Relaxed structures from a DFT study of Si on an outer site of N in free-standing monolayer MoSi2N4

They can include metastable forms and reference structures, such as a clean host or a free molecule. Learned potentials proposed many of the starting structures, and made any amorphous part.

A slab (Mo36N143Si73, charge +1, net moment 2 μB), relaxed in r2SCAN+rVV10:
252
Lattice="17.3378 0 0 -8.6689 15.015 0 0 0 23" pbc="T T F"
N 1.447 0.836 7.532
N 4.329 0.837 7.516
N 7.221 0.836 7.492
N 10.116 0.835 7.48
N 13.011 0.836 7.492
N 15.903 0.837 7.516
N 0.005 3.331 7.516
N 2.889 3.331 7.516
N 5.778 3.336 7.489
N 8.67 3.337 7.477
N 11.562 3.337 7.477
N 14.454 3.336 7.49
N -1.44 5.836 7.492
N 1.447 5.833 7.5
N 4.334 5.836 7.492
N 7.225 5.841 7.477
N 10.116 5.841 7.471
N 13.008 5.84 7.477
N -2.886 8.344 7.48
N 0.003 8.341 7.49
N 2.892 8.341 7.49
N 5.781 8.344 7.48
N 8.671 8.345 7.477
N 11.561 8.345 7.477
N -1.445 10.848 7.49
N 1.447 10.846 7.488
N 4.339 10.848 7.49
N -4.335 10.851 7.492
N 7.23 10.851 7.492
N 10.116 10.85 7.49
N 0 13.349 7.49
N 2.895 13.35 7.49
N -5.782 13.354 7.516
N -2.894 13.352 7.5
N 5.789 13.353 7.5
N 8.676 13.354 7.516
Si 0.005 1.669 8.021
Si 2.889 1.669 8.021
Si 5.778 1.671 7.986
Si 8.67 1.67 7.968
Si 11.562 1.669 7.968
Si 14.455 1.671 7.987
Si -1.441 4.169 7.987
Si 1.447 4.168 8.002
Si 4.335 4.169 7.986
Si 7.225 4.172 7.966
Si 10.116 4.172 7.96
Si 13.007 4.172 7.966
Si -2.886 6.675 7.968
Si 0.003 6.672 7.981
Si 2.891 6.672 7.981
Si 5.781 6.675 7.968
Si 8.671 6.675 7.96
Si 11.561 6.675 7.96
Si -4.332 9.179 7.968
Si -1.443 9.177 7.974
Si 1.447 9.177 7.977
Si 4.337 9.177 7.974
Si 7.226 9.179 7.968
Si 10.116 9.179 7.966
Si -5.779 11.683 7.987
Si -2.89 11.683 7.981
Si 0.002 11.681 7.977
Si 2.893 11.681 7.977
Si 5.784 11.683 7.981
Si 8.674 11.683 7.987
Si -7.222 14.186 8.021
Si -4.336 14.185 8.002
Si -1.446 14.184 7.981
Si 1.447 14.183 7.974
Si 4.34 14.184 7.981
Si 7.231 14.185 8.002
N 5.774 1.675 9.725
N 8.674 1.667 9.706
N 11.559 1.667 9.706
N 14.458 1.675 9.725
N -1.443 4.164 9.725
N 1.447 4.168 9.741
N 4.338 4.164 9.725
N 7.225 4.172 9.703
N 10.116 4.175 9.698
N 13.007 4.172 9.703
N -2.886 6.679 9.706
N 0.006 6.671 9.719
N 2.888 6.671 9.719
N 5.78 6.679 9.706
N 8.673 6.674 9.698
N 11.559 6.674 9.698
N -4.328 9.177 9.706
N -1.444 9.177 9.712
N 1.447 9.18 9.715
N 4.338 9.177 9.712
N 7.223 9.177 9.706
N 10.116 9.179 9.703
N -5.785 11.684 9.725
N -2.889 11.685 9.719
N 0.004 11.679 9.715
N 2.89 11.679 9.715
N 5.783 11.685 9.719
N 8.68 11.684 9.725
N -4.336 14.185 9.741
N -1.448 14.181 9.719
N 1.447 14.184 9.712
N 4.342 14.182 9.719
N 7.231 14.185 9.741
N 0.011 1.665 9.763
N 2.883 1.665 9.763
N -7.222 14.193 9.763
Mo 7.232 2.506 10.948
Mo 10.116 2.508 10.944
Mo 13 2.506 10.949
Mo -2.892 5.011 10.948
Mo 5.786 5.011 10.948
Mo 8.671 5.007 10.94
Mo 11.561 5.007 10.941
Mo -4.335 7.508 10.944
Mo 7.229 7.508 10.944
Mo 10.116 7.509 10.941
Mo -5.776 10.006 10.949
Mo 8.67 10.006 10.949
Mo 0.004 0.003 11.013
Mo 2.89 0.003 11.012
Mo 5.782 0.005 10.968
Mo 8.67 0.001 10.954
Mo 11.562 0.001 10.954
Mo 14.45 0.005 10.968
Mo -1.441 2.504 10.986
Mo 1.447 2.503 11.012
Mo 4.336 2.504 10.986
Mo -0.001 5.006 10.968
Mo 2.895 5.006 10.968
Mo -1.441 7.508 10.954
Mo 1.447 7.512 10.96
Mo 4.335 7.508 10.954
Mo -2.887 10.013 10.954
Mo 0 10.01 10.956
Mo 2.895 10.01 10.956
Mo 5.782 10.013 10.954
Mo -7.222 12.516 10.986
Mo -4.334 12.512 10.968
Mo -1.44 12.513 10.96
Mo 1.447 12.517 10.956
Mo 4.335 12.513 10.96
Mo 7.229 12.512 10.968
N 5.803 1.682 12.198
N 8.68 1.673 12.188
N 11.553 1.673 12.189
N 14.429 1.682 12.199
N -1.463 4.186 12.198
N 1.447 4.191 12.218
N 4.358 4.186 12.198
N 7.233 4.176 12.186
N 10.116 4.178 12.183
N 12.999 4.176 12.186
N -2.894 6.681 12.189
N 0.002 6.678 12.202
N 2.893 6.678 12.202
N 5.789 6.681 12.188
N 8.676 6.673 12.183
N 11.556 6.673 12.183
N -4.331 9.169 12.189
N -1.446 9.176 12.197
N 1.447 9.182 12.2
N 4.34 9.176 12.197
N 7.225 9.169 12.189
N 10.116 9.17 12.187
N -5.776 11.656 12.199
N -2.885 11.678 12.202
N 0.006 11.678 12.2
N 2.888 11.678 12.2
N 5.779 11.678 12.203
N 8.671 11.656 12.199
N -4.317 14.174 12.219
N -1.44 14.182 12.202
N 1.447 14.187 12.197
N 4.334 14.182 12.203
N 7.211 14.174 12.219
N 0.012 1.665 12.273
N 2.883 1.665 12.272
N -7.222 14.194 12.273
Si 5.818 1.675 13.938
Si 8.683 1.672 13.929
Si 11.55 1.672 13.929
Si 14.414 1.675 13.938
Si -1.465 4.202 13.938
Si 4.359 4.202 13.938
Si 7.236 4.178 13.927
Si 10.116 4.176 13.923
Si 12.997 4.178 13.928
Si -2.895 6.684 13.929
Si 0 6.681 13.946
Si 2.894 6.681 13.945
Si 5.789 6.684 13.929
Si 8.674 6.674 13.923
Si 11.558 6.674 13.923
Si -4.328 9.167 13.929
Si -1.442 9.178 13.938
Si 1.447 9.18 13.941
Si 4.336 9.178 13.938
Si 7.223 9.167 13.929
Si 10.116 9.167 13.928
Si -5.763 11.646 13.938
Si 8.657 11.646 13.938
Si -2.884 11.675 13.946
Si 0.004 11.679 13.941
Si 2.89 11.679 13.941
Si 5.778 11.676 13.946
Si -1.436 14.182 13.946
Si 1.447 14.182 13.938
Si 4.331 14.182 13.946
Si 1.447 4.183 13.966
Si -4.323 14.177 13.966
Si 7.217 14.177 13.967
Si -0.026 1.687 14.069
Si 2.921 1.687 14.069
Si -7.221 14.15 14.07
N 4.426 0.83 14.426
N 7.258 0.837 14.422
N 10.116 0.836 14.419
N 12.975 0.837 14.422
N 15.806 0.83 14.426
N 5.801 3.35 14.417
N 8.678 3.342 14.411
N 11.554 3.342 14.411
N 14.431 3.35 14.417
N -0.037 3.419 14.426
N 2.932 3.419 14.426
N 7.233 5.845 14.411
N 10.116 5.841 14.41
N 12.999 5.845 14.411
N -1.459 5.868 14.422
N 1.447 5.864 14.434
N 4.353 5.868 14.422
N -2.887 8.344 14.419
N 5.782 8.344 14.419
N 8.671 8.336 14.411
N 11.561 8.336 14.411
N 0.002 8.35 14.425
N 2.893 8.35 14.425
N -4.317 10.819 14.422
N -1.437 10.842 14.425
N 1.447 10.846 14.427
N 4.331 10.842 14.425
N 7.212 10.819 14.422
N 10.116 10.824 14.417
N -5.727 13.274 14.426
N -2.868 13.337 14.434
N 0.008 13.345 14.425
N 2.886 13.345 14.425
N 5.762 13.337 14.434
N 8.622 13.275 14.426
Si 1.447 0.836 15.529

A slab (Mo36N143Si73, net moment 1 μB), relaxed in r2SCAN+rVV10:
252
Lattice="17.3378 0 0 -8.6689 15.015 0 0 0 23" pbc="T T F"
N 1.445 0.835 7.521
N 4.327 0.836 7.504
N 7.219 0.835 7.481
N 10.114 0.833 7.471
N 13.009 0.835 7.481
N 15.9 0.836 7.504
N 0.003 3.33 7.504
N 2.887 3.33 7.504
N 5.775 3.335 7.481
N 8.667 3.336 7.466
N 11.56 3.336 7.466
N 14.452 3.335 7.481
N -1.442 5.835 7.481
N 1.445 5.832 7.49
N 4.332 5.835 7.481
N 7.222 5.839 7.466
N 10.114 5.84 7.462
N 13.005 5.839 7.466
N -2.889 8.343 7.471
N 0 8.339 7.479
N 2.889 8.339 7.479
N 5.778 8.343 7.471
N 8.668 8.344 7.466
N 11.559 8.344 7.466
N -4.337 10.849 7.481
N -1.447 10.846 7.479
N 1.445 10.845 7.479
N 4.336 10.846 7.479
N 7.227 10.849 7.481
N 10.114 10.849 7.48
N -0.003 13.348 7.479
N 2.892 13.348 7.479
N -5.784 13.353 7.504
N -2.897 13.351 7.49
N 5.786 13.351 7.49
N 8.674 13.353 7.504
Si 0.002 1.667 8.017
Si 2.887 1.667 8.017
Si 5.775 1.669 7.985
Si 8.667 1.668 7.966
Si 11.56 1.668 7.966
Si 14.452 1.669 7.985
Si -1.443 4.168 7.985
Si 1.445 4.166 8
Si 4.332 4.167 7.985
Si 7.222 4.17 7.963
Si 10.114 4.171 7.958
Si 13.005 4.17 7.963
Si -2.888 6.673 7.966
Si 0.001 6.67 7.978
Si 2.889 6.67 7.978
Si 5.778 6.673 7.966
Si 8.668 6.674 7.958
Si 11.559 6.674 7.958
Si -4.335 9.178 7.966
Si -1.445 9.176 7.971
Si 1.445 9.175 7.974
Si 4.334 9.176 7.971
Si 7.224 9.178 7.966
Si 10.114 9.178 7.963
Si -5.781 11.682 7.985
Si -2.892 11.681 7.978
Si -0.001 11.679 7.974
Si 2.891 11.679 7.974
Si 5.782 11.681 7.978
Si 8.671 11.682 7.985
Si -7.224 14.184 8.017
Si -4.339 14.184 8
Si -1.448 14.182 7.978
Si 1.445 14.181 7.971
Si 4.338 14.182 7.978
Si 7.229 14.184 8
N 5.772 1.67 9.719
N 8.669 1.667 9.7
N 11.559 1.667 9.7
N 14.455 1.669 9.719
N -1.442 4.165 9.719
N 1.445 4.162 9.734
N 4.331 4.165 9.719
N 7.225 4.171 9.697
N 10.114 4.171 9.692
N 13.003 4.171 9.697
N -2.888 6.675 9.7
N 0.001 6.672 9.712
N 2.888 6.672 9.712
N 5.778 6.675 9.7
N 8.669 6.674 9.692
N 11.559 6.674 9.692
N -4.333 9.177 9.7
N -1.444 9.177 9.706
N 1.445 9.176 9.709
N 4.333 9.177 9.706
N 7.222 9.177 9.7
N 10.114 9.176 9.697
N -5.783 11.685 9.719
N -2.891 11.681 9.713
N -0.001 11.679 9.709
N 2.89 11.679 9.709
N 5.78 11.681 9.712
N 8.673 11.684 9.719
N -4.342 14.186 9.734
N -1.447 14.181 9.713
N 1.445 14.18 9.706
N 4.337 14.181 9.712
N 7.232 14.186 9.734
N 0.006 1.665 9.754
N 2.884 1.665 9.755
N -7.224 14.188 9.754
Mo 8.67 0.001 10.948
Mo 11.558 0.001 10.948
Mo 7.228 2.506 10.942
Mo 10.114 2.504 10.937
Mo 13 2.506 10.942
Mo 5.783 5.007 10.942
Mo 8.671 5.006 10.934
Mo 11.557 5.006 10.934
Mo 14.444 5.007 10.942
Mo -4.335 7.508 10.937
Mo -1.445 7.509 10.948
Mo 4.335 7.509 10.947
Mo 7.225 7.507 10.937
Mo 10.114 7.506 10.934
Mo -2.889 10.01 10.948
Mo 2.889 10.011 10.95
Mo 5.779 10.01 10.947
Mo 8.67 10.006 10.942
Mo 11.558 10.006 10.942
Mo 0.003 0.002 11.004
Mo 2.886 0.003 11.004
Mo 5.781 0.001 10.961
Mo 14.447 0.001 10.961
Mo -1.442 2.502 10.979
Mo 1.445 2.499 11.004
Mo 4.332 2.502 10.98
Mo -0.001 5.006 10.961
Mo 2.891 5.006 10.961
Mo 1.445 7.508 10.953
Mo 0 10.011 10.95
Mo -7.224 12.516 10.979
Mo -4.334 12.511 10.961
Mo -1.445 12.513 10.954
Mo 1.445 12.513 10.95
Mo 4.334 12.513 10.953
Mo 7.224 12.511 10.961
N 5.802 1.676 12.191
N 8.675 1.673 12.182
N 11.553 1.673 12.182
N 14.426 1.676 12.19
N -1.462 4.187 12.19
N 1.445 4.185 12.21
N 4.352 4.187 12.19
N 7.233 4.176 12.18
N 10.114 4.174 12.176
N 12.995 4.176 12.18
N -2.896 6.677 12.182
N -0.003 6.679 12.195
N 2.893 6.679 12.195
N 5.786 6.677 12.182
N 8.671 6.672 12.176
N 11.556 6.672 12.176
N -4.335 9.169 12.182
N -1.446 9.176 12.19
N 1.445 9.178 12.193
N 4.335 9.176 12.19
N 7.225 9.169 12.181
N 10.114 9.166 12.179
N -5.775 11.656 12.19
N -2.887 11.674 12.195
N 0.001 11.678 12.193
N 2.888 11.678 12.193
N 5.776 11.673 12.195
N 8.664 11.655 12.19
N -4.323 14.175 12.21
N -1.439 14.182 12.195
N 1.445 14.182 12.19
N 4.328 14.181 12.195
N 7.212 14.174 12.209
N 0.004 1.666 12.263
N 2.885 1.666 12.264
N -7.224 14.186 12.264
Si 5.814 1.673 13.927
Si 8.68 1.671 13.919
Si 11.548 1.671 13.919
Si 14.414 1.673 13.927
Si -1.465 4.199 13.927
Si 4.355 4.199 13.927
Si 7.233 4.176 13.917
Si 10.114 4.174 13.912
Si 12.995 4.176 13.918
Si -2.897 6.682 13.919
Si -0.002 6.679 13.935
Si 2.892 6.679 13.935
Si 5.786 6.682 13.919
Si 8.671 6.672 13.912
Si 11.556 6.672 13.912
Si -4.331 9.166 13.919
Si -1.444 9.177 13.928
Si 1.445 9.178 13.931
Si 4.333 9.177 13.927
Si 7.221 9.166 13.919
Si 10.114 9.166 13.917
Si -5.766 11.647 13.927
Si 8.655 11.646 13.926
Si -2.886 11.674 13.935
Si 0.001 11.678 13.931
Si 2.888 11.678 13.931
Si 5.775 11.674 13.935
Si -1.439 14.181 13.935
Si 1.445 14.18 13.928
Si 4.328 14.181 13.935
Si 1.445 4.18 13.955
Si -4.327 14.177 13.955
Si 7.216 14.177 13.955
Si -0.02 1.68 14.061
Si 2.91 1.681 14.061
Si -7.224 14.157 14.061
N 4.423 0.829 14.422
N 7.255 0.836 14.419
N 10.114 0.834 14.415
N 12.972 0.836 14.419
N 15.805 0.828 14.422
N 5.799 3.349 14.412
N 8.676 3.341 14.408
N 11.552 3.34 14.408
N 14.429 3.348 14.412
N -0.039 3.417 14.422
N 2.929 3.417 14.422
N 7.231 5.844 14.408
N 10.114 5.839 14.406
N 12.997 5.844 14.408
N -1.461 5.866 14.419
N 1.445 5.862 14.428
N 4.351 5.866 14.418
N -2.889 8.342 14.415
N -0.001 8.349 14.422
N 2.89 8.349 14.422
N 5.779 8.342 14.415
N 8.668 8.334 14.408
N 11.559 8.334 14.408
N -4.32 10.817 14.419
N -1.439 10.841 14.423
N 1.445 10.845 14.423
N 4.329 10.841 14.422
N 7.209 10.817 14.418
N 10.114 10.822 14.411
N -5.73 13.273 14.422
N -2.87 13.336 14.429
N 0.006 13.344 14.423
N 2.883 13.344 14.423
N 5.759 13.336 14.428
N 8.619 13.273 14.422
Si 1.445 0.834 15.538

A slab (Mo36N143Si73, net moment 1 μB), relaxed in r2SCAN+rVV10:
252
Lattice="17.3378 0 0 -8.6689 15.015 0 0 0 23" pbc="T T F"
N 1.448 0.836 7.522
N 4.33 0.838 7.504
N 7.222 0.837 7.481
N 10.117 0.835 7.471
N 13.012 0.837 7.481
N 15.903 0.838 7.504
N 0.006 3.332 7.504
N 2.89 3.332 7.504
N 5.778 3.337 7.481
N 8.671 3.337 7.466
N 11.563 3.337 7.466
N 14.455 3.337 7.48
N -1.439 5.837 7.481
N 1.448 5.834 7.49
N 4.335 5.837 7.481
N 7.225 5.841 7.466
N 10.117 5.841 7.462
N 13.008 5.841 7.466
N -2.886 8.344 7.471
N 0.004 8.341 7.479
N 2.892 8.341 7.479
N 5.781 8.345 7.471
N 8.671 8.346 7.466
N 11.562 8.346 7.466
N -1.444 10.848 7.479
N 1.448 10.846 7.479
N 4.34 10.848 7.479
N -4.334 10.851 7.481
N 7.23 10.851 7.481
N 10.117 10.851 7.48
N 0 13.35 7.479
N 2.895 13.35 7.479
N -5.781 13.355 7.504
N -2.893 13.353 7.49
N 5.789 13.353 7.49
N 8.677 13.355 7.504
Si 0.005 1.669 8.017
Si 2.89 1.669 8.018
Si 5.778 1.671 7.985
Si 8.671 1.67 7.966
Si 11.563 1.67 7.966
Si 14.456 1.671 7.985
Si -1.44 4.169 7.985
Si 1.448 4.168 8
Si 4.335 4.169 7.985
Si 7.226 4.172 7.963
Si 10.117 4.172 7.958
Si 13.008 4.172 7.963
Si -2.885 6.675 7.965
Si 0.004 6.672 7.978
Si 2.892 6.672 7.978
Si 5.781 6.675 7.965
Si 8.671 6.676 7.957
Si 11.562 6.676 7.957
Si -4.332 9.18 7.965
Si -1.442 9.178 7.971
Si 1.448 9.177 7.974
Si 4.338 9.178 7.971
Si 7.227 9.18 7.966
Si 10.117 9.18 7.963
Si -5.778 11.684 7.985
Si -2.889 11.683 7.978
Si 0.002 11.681 7.974
Si 2.894 11.681 7.974
Si 5.785 11.683 7.978
Si 8.674 11.684 7.985
Si -7.221 14.186 8.017
Si -4.336 14.186 8
Si -1.445 14.184 7.978
Si 1.448 14.183 7.971
Si 4.341 14.184 7.978
Si 7.232 14.186 8
N 5.775 1.671 9.719
N 8.672 1.669 9.7
N 11.562 1.669 9.7
N 14.459 1.671 9.719
N -1.439 4.167 9.719
N 1.448 4.164 9.734
N 4.335 4.167 9.719
N 7.228 4.173 9.697
N 10.117 4.173 9.692
N 13.006 4.173 9.696
N -2.885 6.677 9.699
N 0.004 6.674 9.712
N 2.891 6.674 9.712
N 5.781 6.677 9.699
N 8.672 6.676 9.692
N 11.562 6.676 9.692
N -4.33 9.179 9.699
N -1.441 9.179 9.706
N 1.448 9.178 9.709
N 4.336 9.179 9.706
N 7.226 9.179 9.7
N 10.117 9.178 9.696
N -5.78 11.687 9.719
N -2.888 11.683 9.712
N 0.003 11.681 9.709
N 2.893 11.681 9.709
N 5.783 11.683 9.712
N 8.676 11.687 9.719
N -4.339 14.188 9.734
N -1.444 14.183 9.712
N 1.448 14.182 9.706
N 4.34 14.183 9.712
N 7.235 14.188 9.734
N 0.009 1.667 9.755
N 2.887 1.667 9.755
N -7.221 14.19 9.755
Mo 8.673 0.002 10.947
Mo 11.561 0.002 10.947
Mo 7.231 2.508 10.942
Mo 10.117 2.506 10.937
Mo 13.003 2.507 10.942
Mo -2.891 5.009 10.942
Mo 5.786 5.009 10.942
Mo 8.674 5.008 10.934
Mo 11.56 5.008 10.934
Mo -4.332 7.509 10.937
Mo -1.442 7.51 10.947
Mo 4.338 7.51 10.947
Mo 7.228 7.509 10.937
Mo 10.117 7.508 10.934
Mo -5.777 10.008 10.942
Mo -2.886 10.011 10.947
Mo 0.003 10.012 10.95
Mo 2.892 10.012 10.95
Mo 5.782 10.011 10.947
Mo 8.673 10.008 10.942
Mo 1.448 12.514 10.95
Mo 0.007 0.004 11.004
Mo 2.889 0.004 11.004
Mo 5.784 0.003 10.961
Mo 14.45 0.003 10.961
Mo -1.439 2.503 10.98
Mo 1.448 2.501 11.004
Mo 4.335 2.503 10.98
Mo 0.002 5.008 10.961
Mo 2.894 5.008 10.961
Mo 1.448 7.51 10.953
Mo -7.221 12.518 10.98
Mo -4.331 12.513 10.961
Mo -1.441 12.515 10.953
Mo 4.337 12.515 10.953
Mo 7.227 12.513 10.961
N 5.805 1.678 12.191
N 8.678 1.675 12.182
N 11.556 1.675 12.182
N 14.429 1.678 12.191
N -1.459 4.189 12.191
N 1.448 4.187 12.21
N 4.355 4.189 12.191
N 7.236 4.178 12.179
N 10.117 4.176 12.175
N 12.998 4.178 12.179
N -2.893 6.678 12.181
N 0 6.681 12.195
N 2.896 6.681 12.195
N 5.789 6.679 12.182
N 8.674 6.674 12.175
N 11.559 6.674 12.175
N -4.332 9.171 12.181
N -1.443 9.178 12.19
N 1.448 9.18 12.193
N 4.338 9.178 12.19
N 7.228 9.171 12.182
N 10.117 9.168 12.179
N -5.772 11.658 12.191
N -2.884 11.675 12.195
N 0.004 11.68 12.193
N 2.891 11.68 12.193
N 5.78 11.675 12.195
N 8.667 11.658 12.191
N -4.319 14.176 12.21
N -1.436 14.183 12.195
N 1.448 14.184 12.19
N 4.331 14.183 12.195
N 7.215 14.176 12.21
N 0.007 1.668 12.264
N 2.888 1.668 12.264
N -7.221 14.188 12.264
Si 5.817 1.675 13.927
Si 8.683 1.673 13.919
Si 11.551 1.673 13.919
Si 14.417 1.675 13.927
Si -1.462 4.201 13.927
Si 4.358 4.201 13.927
Si 7.236 4.178 13.917
Si 10.117 4.176 13.912
Si 12.998 4.178 13.917
Si -2.894 6.684 13.919
Si 0.001 6.681 13.935
Si 2.895 6.681 13.935
Si 5.79 6.684 13.919
Si 8.674 6.674 13.912
Si 11.559 6.674 13.912
Si -4.328 9.168 13.919
Si -1.441 9.179 13.927
Si 1.448 9.18 13.931
Si 4.337 9.179 13.928
Si 7.224 9.168 13.919
Si 10.117 9.168 13.917
Si -5.763 11.649 13.927
Si 8.659 11.649 13.927
Si -2.883 11.676 13.935
Si 0.004 11.68 13.931
Si 2.891 11.68 13.931
Si 5.779 11.676 13.935
Si -1.436 14.182 13.935
Si 1.448 14.182 13.928
Si 4.332 14.182 13.935
Si 1.448 4.182 13.955
Si -4.324 14.179 13.955
Si 7.22 14.179 13.955
Si -0.018 1.683 14.061
Si 2.914 1.683 14.061
Si -7.221 14.159 14.061
N 4.426 0.83 14.422
N 7.258 0.837 14.419
N 10.117 0.836 14.415
N 12.976 0.837 14.419
N 15.808 0.831 14.422
N 8.679 3.342 14.408
N 11.555 3.342 14.408
N -0.036 3.419 14.422
N 2.932 3.419 14.422
N 5.802 3.35 14.412
N 14.432 3.35 14.412
N 7.234 5.846 14.408
N 10.117 5.841 14.406
N 13 5.846 14.408
N -1.458 5.868 14.419
N 1.448 5.864 14.429
N 4.354 5.868 14.419
N -2.886 8.344 14.415
N 5.782 8.344 14.415
N 8.671 8.336 14.408
N 11.562 8.336 14.408
N 0.003 8.351 14.422
N 2.893 8.351 14.422
N -4.317 10.819 14.419
N -1.436 10.843 14.422
N 1.448 10.846 14.423
N 4.332 10.843 14.423
N 7.213 10.819 14.419
N 10.117 10.824 14.412
N -5.727 13.275 14.423
N -2.867 13.338 14.429
N 0.009 13.346 14.423
N 2.887 13.346 14.423
N 5.763 13.338 14.429
N 8.623 13.275 14.423
Si 1.448 0.836 15.538
